Relaxed structures from a DFT study of pyridine adsorbed on β-Si3N4(0001) with 6.0 OH and 6.0 NH per nm²

They can include metastable forms and reference structures, such as a clean host or a free molecule. Learned potentials proposed many of the starting structures, and made any amorphous part.

A slab (H36N60O9Si45), relaxed in r2SCAN+rVV10 with the first 60 atoms held:
150
Lattice="13.1581 0 0 -6.5791 11.3953 0 0 0 27.5" pbc="T T F"
H 10.907 0.976 6
H 6.859 1.361 6
H 1.971 1.461 6
H 4.328 4.775 6
H 0.28 5.159 6
H 8.55 5.26 6
H -2.251 8.573 6
H 6.859 8.958 6
H 1.971 9.058 6
H 4.546 1.866 6.36
H -0.657 2.727 6.36
H 9.268 3.005 6.359
H -2.033 5.664 6.36
H 5.922 6.525 6.36
H 2.69 6.803 6.359
H 4.546 9.463 6.36
H -0.657 10.323 6.36
H -3.89 10.602 6.359
N 8.772 0 7.197
Si 10.487 0.212 7.197
Si 7.731 1.378 7.197
Si 1.52 2.207 7.197
N -0.203 2.392 7.197
N 4.609 2.426 7.197
N 8.752 2.779 7.197
N 2.193 3.798 7.197
Si 3.908 4.011 7.197
Si 1.152 5.177 7.197
Si 8.099 6.006 7.197
N -1.97 6.225 7.197
N 6.376 6.19 7.197
N 2.173 6.577 7.197
N -4.386 7.597 7.197
Si -2.672 7.809 7.197
Si 7.731 8.975 7.197
Si 1.52 9.804 7.197
N -0.203 9.989 7.197
N 4.609 10.023 7.197
N -4.406 10.375 7.197
N 4.386 0 8.649
N 10.985 1.02 8.649
N 1.97 1.372 8.649
N 6.782 1.406 8.649
Si 5.059 1.591 8.649
Si -1.152 2.42 8.649
Si 9.251 3.586 8.649
N -2.193 3.798 8.649
N 4.406 4.818 8.649
N 0.203 5.205 8.649
N 8.549 5.171 8.649
Si -1.52 5.39 8.649
Si 5.427 6.218 8.649
Si 2.672 7.384 8.649
N 4.386 7.597 8.649
N -2.173 8.617 8.649
N 1.97 8.969 8.649
N 6.782 9.003 8.649
Si 5.059 9.188 8.649
Si -1.152 10.017 8.649
Si -3.908 11.183 8.649
Si 10.493 0.2 10.101
Si 7.738 1.385 10.097
Si 1.501 2.21 10.098
N -0.224 2.399 10.102
N 4.614 2.408 10.099
N 8.759 2.793 10.1
N 2.193 3.798 10.12
Si 3.913 3.996 10.098
Si 1.162 5.189 10.097
Si 8.088 6.01 10.099
N -1.966 6.211 10.097
N 6.361 6.193 10.102
N 2.189 6.588 10.099
N -4.387 7.601 10.121
Si -2.666 7.798 10.096
Si 7.738 8.991 10.098
Si 1.505 9.806 10.098
N -0.221 9.99 10.099
N 4.613 10.006 10.099
N -4.395 10.39 10.101
N 2.195 11.393 10.116
N 6.793 1.392 11.54
N 4.417 4.793 11.549
N 0.221 5.229 11.548
N -2.166 8.596 11.547
N 1.941 8.969 11.549
N 6.796 9.028 11.549
N 10.992 0.997 11.552
N 1.94 1.379 11.55
Si 5.08 1.583 11.561
Si -1.172 2.407 11.567
Si 9.238 3.598 11.568
N 8.54 5.187 11.557
Si -1.5 5.385 11.557
Si 5.415 6.202 11.563
Si 2.666 7.402 11.563
Si 5.073 9.189 11.565
Si -1.164 10.005 11.563
Si -3.916 11.206 11.563
N -2.196 3.804 11.659
N 4.388 7.597 11.665
N -2.197 11.394 11.664
N 8.71 2.731 12.93
Si 10.46 0.237 13.027
Si 7.726 1.355 13.012
Si 1.533 2.22 13.017
N -0.168 2.422 12.968
N 4.568 2.444 12.963
Si 3.891 4.017 13.015
Si 1.152 5.157 13.015
Si 8.117 6.022 13.004
N 6.415 6.22 12.975
N -2.009 6.25 12.961
N 2.18 6.53 12.968
Si -2.69 7.826 13.009
Si 7.725 8.968 13.013
Si 1.535 9.809 13.017
N -0.172 10.004 12.975
N 4.561 10.047 12.966
N -4.406 10.339 12.972
N 2.193 3.8 13.147
N -4.391 7.609 13.148
N 2.185 11.388 13.142
H 4.123 1.822 13.637
H -0.487 3.115 13.644
H -2.46 5.615 13.617
H 2.95 6.439 13.631
H 6.11 6.951 13.618
H 4.095 9.428 13.629
H -3.636 10.248 13.634
H -0.469 10.728 13.63
H 9.159 3.006 13.795
H 5.274 5.193 14.226
H -0.549 5.778 14.234
H 1.867 8.028 14.246
H -1.321 9.002 14.244
H 6.011 9.552 14.244
H 1.862 0.444 14.251
O 10.935 1.06 14.347
O 6.752 1.304 14.323
O 2.056 1.392 14.323
H 11.851 1.366 14.281
H 6.055 1.976 14.282
O 4.357 4.887 14.317
O 0.169 5.131 14.318
O 8.663 5.155 14.298
O -2.235 8.681 14.324
O 6.745 8.919 14.319
O 2.058 8.976 14.32
H 8.655 5.641 15.128
